Relaxed structures from a DFT study of CH3NCH2 adsorbed on Si-terminated tetragonal MoSi2(112) precovered with 1.6 N(CH3)2 per nm²

They can include metastable forms and reference structures, such as a clean host or a free molecule. Learned potentials proposed many of the starting structures, and made any amorphous part.

A slab (C6H17Mo24N3Si60), relaxed in rev-vdW-DF2 with the first 48 atoms held:
110
Lattice="12.8556 0 0 -3.222 9.6417 0 0 0 25" pbc="T T F"
Si 3.178 3.18 6
Si 9.606 3.18 6
Si -0.039 6.394 6
Si 6.389 6.394 6
Si 3.172 9.608 6
Si 9.6 9.608 6
Si 5.609 2.397 6.673
Si 12.036 2.397 6.673
Si 2.392 5.611 6.673
Si 8.82 5.611 6.673
Si -0.825 8.825 6.673
Si 5.603 8.825 6.673
Mo 1.581 1.583 7.321
Mo 8.009 1.583 7.321
Mo 4.793 4.797 7.321
Mo 11.22 4.797 7.321
Mo 1.576 8.011 7.321
Mo 8.004 8.011 7.321
Si 3.982 0.769 7.968
Si 10.41 0.769 7.968
Si 0.765 3.983 7.968
Si 7.193 3.983 7.968
Si 3.977 7.197 7.968
Si 10.404 7.197 7.968
Si 3.196 3.199 8.641
Si 9.624 3.199 8.641
Si -0.02 6.413 8.641
Si 6.407 6.413 8.641
Si 3.191 9.627 8.641
Si 9.619 9.627 8.641
Mo 5.597 2.385 9.289
Mo 12.024 2.385 9.289
Mo 2.38 5.599 9.289
Mo 8.808 5.599 9.289
Mo -0.836 8.813 9.289
Mo 5.591 8.813 9.289
Si 1.57 1.571 9.937
Si 7.997 1.571 9.937
Si 4.781 4.785 9.937
Si 11.209 4.785 9.937
Si 1.564 7.999 9.937
Si 7.992 7.999 9.937
Si 4 0.787 10.609
Si 10.428 0.787 10.609
Si 0.784 4.001 10.609
Si 7.212 4.001 10.609
Si 3.995 7.215 10.609
Si 10.423 7.215 10.609
Mo -0.019 6.399 11.243
Mo 3.19 9.626 11.249
Mo 3.186 3.194 11.257
Mo 9.616 3.201 11.279
Mo 6.408 6.39 11.289
Mo 9.612 9.63 11.261
Si 5.611 2.414 11.834
Si 12.039 2.394 11.843
Si 2.396 5.613 11.847
Si -0.814 8.835 11.845
Si 8.792 5.628 11.922
Si 5.625 8.824 11.858
Si -1.586 4.794 12.614
Si 1.601 1.561 12.748
Si 8.003 1.597 12.666
Si 4.772 4.788 12.716
Si 1.551 7.987 12.776
Si 8.01 7.991 12.81
Mo -2.377 7.239 13.125
Mo 3.987 7.227 13.139
Mo 4.018 0.783 13.159
Mo 10.439 0.829 13.171
Mo 0.803 4.024 13.175
Mo 7.213 3.991 13.24
Si 3.191 3.202 13.838
Si -0.047 6.371 13.827
Si 3.178 9.581 13.828
Si 9.604 3.135 13.882
Si 6.288 6.592 13.892
Si 9.638 9.548 13.865
Si -0.613 2.301 14.296
Si 5.66 2.314 14.288
Si 9.354 5.442 14.392
Si 5.56 8.97 14.351
Si 2.386 5.736 14.478
Si -0.658 8.781 14.475
N 6.795 5.351 15.141
H 4.783 4.908 15.702
C 8.094 5.596 15.82
C 5.771 5.04 16.159
N 2.334 5.747 16.218
N -0.689 8.787 16.215
H 3.698 0.89 16.362
H 1.224 3.964 16.373
H 8.095 6.563 16.36
H -1.86 7.049 16.381
H 3.43 7.536 16.375
H 8.261 4.785 16.551
H 6.057 4.112 16.683
H 5.718 5.866 16.892
C 3.07 0.248 16.995
C 1.549 4.807 16.998
C 2.802 6.881 16.995
C -1.52 7.892 16.999
H 2.259 0.87 17.425
H 0.643 5.288 17.419
H 1.953 7.48 17.38
H -2.417 8.412 17.394
H 2.145 4.412 17.842
H 0.464 9.513 17.833
H 3.397 6.541 17.864
H -0.953 7.492 17.861

A slab (C6H17Mo24N3Si60), relaxed in rev-vdW-DF2 with the first 48 atoms held:
110
Lattice="12.8556 0 0 -3.222 9.6417 0 0 0 25" pbc="T T F"
Si 3.178 3.18 6
Si 9.606 3.18 6
Si -0.039 6.394 6
Si 6.389 6.394 6
Si 3.172 9.608 6
Si 9.6 9.608 6
Si 5.609 2.397 6.673
Si 12.036 2.397 6.673
Si 2.392 5.611 6.673
Si 8.82 5.611 6.673
Si -0.825 8.825 6.673
Si 5.603 8.825 6.673
Mo 1.581 1.583 7.321
Mo 8.009 1.583 7.321
Mo 4.793 4.797 7.321
Mo 11.22 4.797 7.321
Mo 1.576 8.011 7.321
Mo 8.004 8.011 7.321
Si 3.982 0.769 7.968
Si 10.41 0.769 7.968
Si 0.765 3.983 7.968
Si 7.193 3.983 7.968
Si 3.977 7.197 7.968
Si 10.404 7.197 7.968
Si 3.196 3.199 8.641
Si 9.624 3.199 8.641
Si -0.02 6.413 8.641
Si 6.407 6.413 8.641
Si 3.191 9.627 8.641
Si 9.619 9.627 8.641
Mo 5.597 2.385 9.289
Mo 12.024 2.385 9.289
Mo 2.38 5.599 9.289
Mo 8.808 5.599 9.289
Mo -0.836 8.813 9.289
Mo 5.591 8.813 9.289
Si 1.57 1.571 9.937
Si 7.997 1.571 9.937
Si 4.781 4.785 9.937
Si 11.209 4.785 9.937
Si 1.564 7.999 9.937
Si 7.992 7.999 9.937
Si 4 0.787 10.609
Si 10.428 0.787 10.609
Si 0.784 4.001 10.609
Si 7.212 4.001 10.609
Si 3.995 7.215 10.609
Si 10.423 7.215 10.609
Mo 3.177 3.192 11.255
Mo 9.632 3.201 11.288
Mo -0.02 6.402 11.254
Mo 6.404 6.412 11.271
Mo 3.186 9.619 11.254
Mo 9.607 9.622 11.263
Si 5.607 2.395 11.845
Si 12.011 2.42 11.842
Si 5.601 8.831 11.848
Si 2.398 5.613 11.856
Si 8.83 5.593 11.886
Si -0.823 8.826 11.866
Si 1.6 1.54 12.73
Si 7.984 1.572 12.669
Si 11.235 4.823 12.652
Si 7.998 8.025 12.671
Si 4.779 4.79 12.751
Si 1.576 7.991 12.769
Mo 4.015 0.795 13.148
Mo 7.23 4.011 13.135
Mo 10.427 7.224 13.141
Mo 10.443 0.819 13.185
Mo 0.814 4.025 13.174
Mo 4.011 7.22 13.166
Si 3.165 3.176 13.843
Si -0.064 6.357 13.83
Si 6.388 6.4 13.866
Si 9.627 9.503 13.881
Si 3.158 9.625 13.854
Si 9.41 3.02 14.091
Si -0.499 2.214 14.242
Si 5.586 2.524 14.312
Si 5.616 8.887 14.31
Si 8.713 5.791 14.438
Si 2.444 5.694 14.503
Si -0.572 8.732 14.491
N 9.649 3.605 15.734
C 9.037 4.881 16.116
N 2.391 5.685 16.236
N -0.633 8.763 16.228
H 3.541 0.991 16.358
H 0.997 4.114 16.353
H -1.556 6.888 16.407
H 3.763 7.269 16.409
H 10.732 1.964 16.482
H 8.102 4.73 16.69
H 9.739 5.454 16.747
C 10.388 2.958 16.804
C 2.968 0.299 16.99
C 1.548 4.797 17.015
C 3.135 6.632 17.048
C -1.374 7.79 17.006
H 11.264 3.556 17.119
H -2.358 8.186 17.334
H 2.076 0.837 17.373
H 0.813 5.372 17.613
H 2.448 7.284 17.623
H 9.734 2.823 17.685
H 2.154 4.192 17.717
H 3.789 6.106 17.769
H 3.591 0.016 17.859
H -0.805 7.504 17.911

A slab (C6H17Mo24N3Si60), relaxed in rev-vdW-DF2 with the first 48 atoms held:
110
Lattice="12.8556 0 0 -3.222 9.6417 0 0 0 25" pbc="T T F"
Si 3.178 3.18 6
Si 9.606 3.18 6
Si -0.039 6.394 6
Si 6.389 6.394 6
Si 3.172 9.608 6
Si 9.6 9.608 6
Si 5.609 2.397 6.673
Si 12.036 2.397 6.673
Si 2.392 5.611 6.673
Si 8.82 5.611 6.673
Si -0.825 8.825 6.673
Si 5.603 8.825 6.673
Mo 1.581 1.583 7.321
Mo 8.009 1.583 7.321
Mo 4.793 4.797 7.321
Mo 11.22 4.797 7.321
Mo 1.576 8.011 7.321
Mo 8.004 8.011 7.321
Si 3.982 0.769 7.968
Si 10.41 0.769 7.968
Si 0.765 3.983 7.968
Si 7.193 3.983 7.968
Si 3.977 7.197 7.968
Si 10.404 7.197 7.968
Si 3.196 3.199 8.641
Si 9.624 3.199 8.641
Si -0.02 6.413 8.641
Si 6.407 6.413 8.641
Si 3.191 9.627 8.641
Si 9.619 9.627 8.641
Mo 5.597 2.385 9.289
Mo 12.024 2.385 9.289
Mo 2.38 5.599 9.289
Mo 8.808 5.599 9.289
Mo -0.836 8.813 9.289
Mo 5.591 8.813 9.289
Si 1.57 1.571 9.937
Si 7.997 1.571 9.937
Si 4.781 4.785 9.937
Si 11.209 4.785 9.937
Si 1.564 7.999 9.937
Si 7.992 7.999 9.937
Si 4 0.787 10.609
Si 10.428 0.787 10.609
Si 0.784 4.001 10.609
Si 7.212 4.001 10.609
Si 3.995 7.215 10.609
Si 10.423 7.215 10.609
Mo 3.195 3.188 11.262
Mo 9.613 3.205 11.274
Mo -0.025 6.405 11.253
Mo 6.4 6.403 11.262
Mo 3.174 9.616 11.26
Mo 9.628 9.631 11.282
Si 5.604 2.414 11.849
Si 2.396 5.617 11.847
Si -0.852 8.851 11.835
Si 12.053 2.376 11.879
Si 8.827 5.604 11.871
Si 5.592 8.83 11.864
Si 7.993 8.005 12.637
Si 1.586 1.61 12.662
Si 8.031 1.552 12.742
Si 4.805 4.783 12.739
Si 11.198 4.815 12.721
Si 1.579 7.984 12.71
Mo 10.444 0.784 13.111
Mo 0.788 4.019 13.14
Mo 4.023 0.804 13.174
Mo 7.234 4.017 13.179
Mo 4.017 7.234 13.172
Mo 10.429 7.245 13.17
Si 6.414 6.409 13.827
Si 3.171 3.12 13.862
Si 9.582 3.181 13.873
Si -0.012 6.315 13.861
Si 3.205 9.542 13.858
Si -0.588 8.666 14.231
Si 9.366 9.434 14.151
Si 5.87 2.265 14.304
Si 2.587 5.505 14.3
Si 11.908 2.561 14.395
Si 8.798 5.804 14.517
Si 5.857 8.79 14.517
N 0.076 0.444 15.757
C -0.35 1.806 16.071
N 5.702 8.791 16.244
N 8.819 5.634 16.251
H -1.996 6.139 16.349
H 9.754 1.071 16.367
H 0.518 2.402 16.415
H 6.821 4.992 16.446
H 4.75 6.919 16.39
H -2.154 8.412 16.552
C -2.402 9.446 16.828
H 11.747 1.823 16.878
C 9.282 0.323 17.02
C 7.771 4.958 16.995
C 10.087 5.652 16.962
C 4.98 7.794 17.012
H 1.755 0.348 17.064
H 8.018 3.889 17.172
H 10.434 4.621 17.189
H 4.022 8.197 17.396
H 8.384 0.784 17.479
H -3.019 9.416 17.746
H 9.986 0.065 17.835
H 9.995 6.195 17.92
H 5.582 7.463 17.879
H 7.629 5.443 17.978

A slab (C6H17Mo24N3Si60), relaxed in rev-vdW-DF2 with the first 48 atoms held:
110
Lattice="12.8556 0 0 -3.222 9.6417 0 0 0 25" pbc="T T F"
Si 3.178 3.18 6
Si 9.606 3.18 6
Si -0.039 6.394 6
Si 6.389 6.394 6
Si 3.172 9.608 6
Si 9.6 9.608 6
Si 5.609 2.397 6.673
Si 12.036 2.397 6.673
Si 2.392 5.611 6.673
Si 8.82 5.611 6.673
Si -0.825 8.825 6.673
Si 5.603 8.825 6.673
Mo 1.581 1.583 7.321
Mo 8.009 1.583 7.321
Mo 4.793 4.797 7.321
Mo 11.22 4.797 7.321
Mo 1.576 8.011 7.321
Mo 8.004 8.011 7.321
Si 3.982 0.769 7.968
Si 10.41 0.769 7.968
Si 0.765 3.983 7.968
Si 7.193 3.983 7.968
Si 3.977 7.197 7.968
Si 10.404 7.197 7.968
Si 3.196 3.199 8.641
Si 9.624 3.199 8.641
Si -0.02 6.413 8.641
Si 6.407 6.413 8.641
Si 3.191 9.627 8.641
Si 9.619 9.627 8.641
Mo 5.597 2.385 9.289
Mo 12.024 2.385 9.289
Mo 2.38 5.599 9.289
Mo 8.808 5.599 9.289
Mo -0.836 8.813 9.289
Mo 5.591 8.813 9.289
Si 1.57 1.571 9.937
Si 7.997 1.571 9.937
Si 4.781 4.785 9.937
Si 11.209 4.785 9.937
Si 1.564 7.999 9.937
Si 7.992 7.999 9.937
Si 4 0.787 10.609
Si 10.428 0.787 10.609
Si 0.784 4.001 10.609
Si 7.212 4.001 10.609
Si 3.995 7.215 10.609
Si 10.423 7.215 10.609
Mo 3.196 3.189 11.263
Mo 9.616 3.2 11.273
Mo -0.028 6.405 11.254
Mo 6.404 6.402 11.259
Mo 3.173 9.623 11.255
Mo 9.622 9.636 11.285
Si -0.85 8.85 11.831
Si 5.601 8.826 11.847
Si 5.623 2.391 11.851
Si 12.048 2.381 11.89
Si 2.398 5.605 11.862
Si 8.819 5.607 11.872
Si 1.588 1.612 12.648
Si 8 1.579 12.746
Si 4.772 4.803 12.749
Si 11.197 4.82 12.7
Si 1.579 7.98 12.728
Si 7.983 8.008 12.664
Mo 10.448 0.794 13.129
Mo 0.788 4.023 13.146
Mo 4.021 0.803 13.171
Mo 7.228 4.012 13.175
Mo 4.005 7.227 13.152
Mo 10.432 7.245 13.165
Si 6.378 6.426 13.84
Si 3.095 3.175 13.864
Si 9.576 3.202 13.868
Si -0.037 6.322 13.851
Si 3.151 9.62 13.852
Si 9.396 9.455 14.106
Si -0.601 8.681 14.226
Si 5.505 2.615 14.313
Si 5.572 8.971 14.315
Si 11.885 2.606 14.43
Si 2.428 5.724 14.496
Si 8.749 5.84 14.51
N 0.015 0.437 15.736
C 12.253 1.714 16.107
N 2.391 5.718 16.231
N 8.788 5.684 16.245
H -2.018 6.151 16.32
H 0.655 4.543 16.366
H 4.103 6.927 16.39
H 6.772 5.107 16.469
H -2.064 8.487 16.501
H 11.334 1.564 16.707
H 0.113 2.303 16.709
C -2.431 9.478 16.806
C 10.063 5.678 16.942
C 1.453 4.935 17.013
C 7.728 5.046 17.008
C 3.429 6.344 17.032
H 1.657 0.465 17.09
H 7.944 3.973 17.19
H 10.394 4.641 17.166
H 1.953 4.077 17.506
H 4.031 5.585 17.571
H -3.066 9.343 17.702
H 0.991 5.556 17.804
H 2.988 7.023 17.785
H 9.991 6.224 17.901
H 7.612 5.544 17.987

A slab (C6H17Mo24N3Si60), relaxed in rev-vdW-DF2 with the first 48 atoms held:
110
Lattice="12.8556 0 0 -3.222 9.6417 0 0 0 25" pbc="T T F"
Si 3.178 3.18 6
Si 9.606 3.18 6
Si -0.039 6.394 6
Si 6.389 6.394 6
Si 3.172 9.608 6
Si 9.6 9.608 6
Si 5.609 2.397 6.673
Si 12.036 2.397 6.673
Si 2.392 5.611 6.673
Si 8.82 5.611 6.673
Si -0.825 8.825 6.673
Si 5.603 8.825 6.673
Mo 1.581 1.583 7.321
Mo 8.009 1.583 7.321
Mo 4.793 4.797 7.321
Mo 11.22 4.797 7.321
Mo 1.576 8.011 7.321
Mo 8.004 8.011 7.321
Si 3.982 0.769 7.968
Si 10.41 0.769 7.968
Si 0.765 3.983 7.968
Si 7.193 3.983 7.968
Si 3.977 7.197 7.968
Si 10.404 7.197 7.968
Si 3.196 3.199 8.641
Si 9.624 3.199 8.641
Si -0.02 6.413 8.641
Si 6.407 6.413 8.641
Si 3.191 9.627 8.641
Si 9.619 9.627 8.641
Mo 5.597 2.385 9.289
Mo 12.024 2.385 9.289
Mo 2.38 5.599 9.289
Mo 8.808 5.599 9.289
Mo -0.836 8.813 9.289
Mo 5.591 8.813 9.289
Si 1.57 1.571 9.937
Si 7.997 1.571 9.937
Si 4.781 4.785 9.937
Si 11.209 4.785 9.937
Si 1.564 7.999 9.937
Si 7.992 7.999 9.937
Si 4 0.787 10.609
Si 10.428 0.787 10.609
Si 0.784 4.001 10.609
Si 7.212 4.001 10.609
Si 3.995 7.215 10.609
Si 10.423 7.215 10.609
Mo 6.402 6.404 11.25
Mo 3.188 9.616 11.242
Mo 3.188 3.203 11.255
Mo 9.627 3.192 11.253
Mo -0.032 6.413 11.277
Mo 9.614 9.608 11.284
Si 5.621 2.403 11.842
Si 8.816 5.631 11.833
Si 5.616 8.815 11.84
Si -0.795 2.395 11.853
Si 2.399 5.609 11.854
Si -0.85 8.844 11.919
Si 1.625 7.994 12.629
Si 7.971 1.575 12.737
Si 11.212 4.814 12.665
Si 7.986 8.001 12.705
Si 1.59 1.56 12.822
Si 4.792 4.782 12.783
Mo 4.055 0.816 13.13
Mo 10.431 0.807 13.159
Mo 7.226 3.997 13.157
Mo 0.801 4.051 13.181
Mo 4.007 7.227 13.162
Mo 10.42 7.206 13.239
Si 3.184 3.159 13.836
Si 9.602 3.153 13.834
Si 6.401 6.419 13.833
Si 3.12 9.602 13.847
Si 12.739 0.173 13.887
Si -0.044 6.352 13.877
Si -0.862 2.586 14.341
Si 8.883 5.516 14.286
Si 5.473 9.028 14.295
Si -0.304 8.658 14.395
Si 5.623 2.499 14.476
Si 2.567 5.584 14.499
N 9.988 8.566 15.141
H 7.967 8.14 15.667
C -1.57 8.794 15.827
C 8.946 8.267 16.146
N 5.616 2.472 16.212
N 2.526 5.583 16.235
H 4.067 1.059 16.334
H 1.652 0.109 16.387
H 1.217 3.94 16.381
H 7.131 3.918 16.381
H 3.858 7.201 16.389
H -1.406 7.969 16.544
H 9.215 7.34 16.678
H 8.882 9.098 16.872
C 4.734 1.629 16.997
C 6.495 3.295 17.023
C 1.706 4.684 17.026
C 3.245 6.557 17.035
H 5.311 0.91 17.613
H 0.915 5.236 17.571
H 2.546 7.2 17.607
H 4.111 2.238 17.681
H 7.15 2.67 17.662
H 5.91 3.96 17.688
H 2.322 4.151 17.776
H 3.911 6.054 17.762

A slab (C4H12Mo24N2Si60), relaxed in rev-vdW-DF2 with the first 48 atoms held:
102
Lattice="12.8556 0 0 -3.222 9.6417 0 0 0 25" pbc="T T F"
Si 3.178 3.18 6
Si 9.606 3.18 6
Si -0.039 6.394 6
Si 6.389 6.394 6
Si 3.172 9.608 6
Si 9.6 9.608 6
Si 5.609 2.397 6.673
Si 12.036 2.397 6.673
Si 2.392 5.611 6.673
Si 8.82 5.611 6.673
Si -0.825 8.825 6.673
Si 5.603 8.825 6.673
Mo 1.581 1.583 7.321
Mo 8.009 1.583 7.321
Mo 4.793 4.797 7.321
Mo 11.22 4.797 7.321
Mo 1.576 8.011 7.321
Mo 8.004 8.011 7.321
Si 3.982 0.769 7.968
Si 10.41 0.769 7.968
Si 0.765 3.983 7.968
Si 7.193 3.983 7.968
Si 3.977 7.197 7.968
Si 10.404 7.197 7.968
Si 3.196 3.199 8.641
Si 9.624 3.199 8.641
Si -0.02 6.413 8.641
Si 6.407 6.413 8.641
Si 3.191 9.627 8.641
Si 9.619 9.627 8.641
Mo 5.597 2.385 9.289
Mo 12.024 2.385 9.289
Mo 2.38 5.599 9.289
Mo 8.808 5.599 9.289
Mo -0.836 8.813 9.289
Mo 5.591 8.813 9.289
Si 1.57 1.571 9.937
Si 7.997 1.571 9.937
Si 4.781 4.785 9.937
Si 11.209 4.785 9.937
Si 1.564 7.999 9.937
Si 7.992 7.999 9.937
Si 4 0.787 10.609
Si 10.428 0.787 10.609
Si 0.784 4.001 10.609
Si 7.212 4.001 10.609
Si 3.995 7.215 10.609
Si 10.423 7.215 10.609
Mo 3.185 3.195 11.252
Mo 9.619 3.193 11.26
Mo -0.029 6.404 11.252
Mo 6.407 6.402 11.255
Mo 3.188 9.621 11.253
Mo 9.613 9.62 11.259
Si 5.614 2.405 11.839
Si 12.036 2.408 11.843
Si 8.815 5.623 11.845
Si 5.606 8.833 11.841
Si 2.4 5.616 11.851
Si -0.818 8.829 11.857
Si 1.602 1.559 12.743
Si 8.008 1.575 12.735
Si 11.232 4.784 12.725
Si 8.005 8 12.733
Si 4.779 4.791 12.769
Si 1.575 7.993 12.785
Mo 4.011 7.224 13.149
Mo 4.019 0.796 13.152
Mo 10.45 0.807 13.167
Mo 0.81 4.026 13.175
Mo 7.233 4.02 13.17
Mo -2.408 7.238 13.17
Si 3.19 3.178 13.842
Si -0.017 6.376 13.831
Si 9.642 3.143 13.858
Si 6.413 6.371 13.855
Si 3.193 9.591 13.852
Si 9.636 9.557 13.856
Si -0.568 2.28 14.296
Si 5.678 2.394 14.296
Si 9.037 5.521 14.303
Si 5.731 8.774 14.297
Si 2.507 5.639 14.494
Si -0.597 8.756 14.496
N 2.454 5.655 16.224
N -0.65 8.775 16.228
H 3.755 0.866 16.373
H 1.125 4.028 16.372
H -1.838 7.042 16.389
H 3.762 7.295 16.376
C 3.175 0.192 17.018
C 1.634 4.756 17.017
C 3.154 6.647 17.022
C -1.427 7.84 17.023
H 2.402 0.79 17.541
H -2.274 8.348 17.525
H 0.862 5.317 17.579
H 2.438 7.284 17.578
H 2.253 4.205 17.75
H 3.82 6.162 17.759
H -0.797 7.379 17.807
H 0.631 9.414 17.785
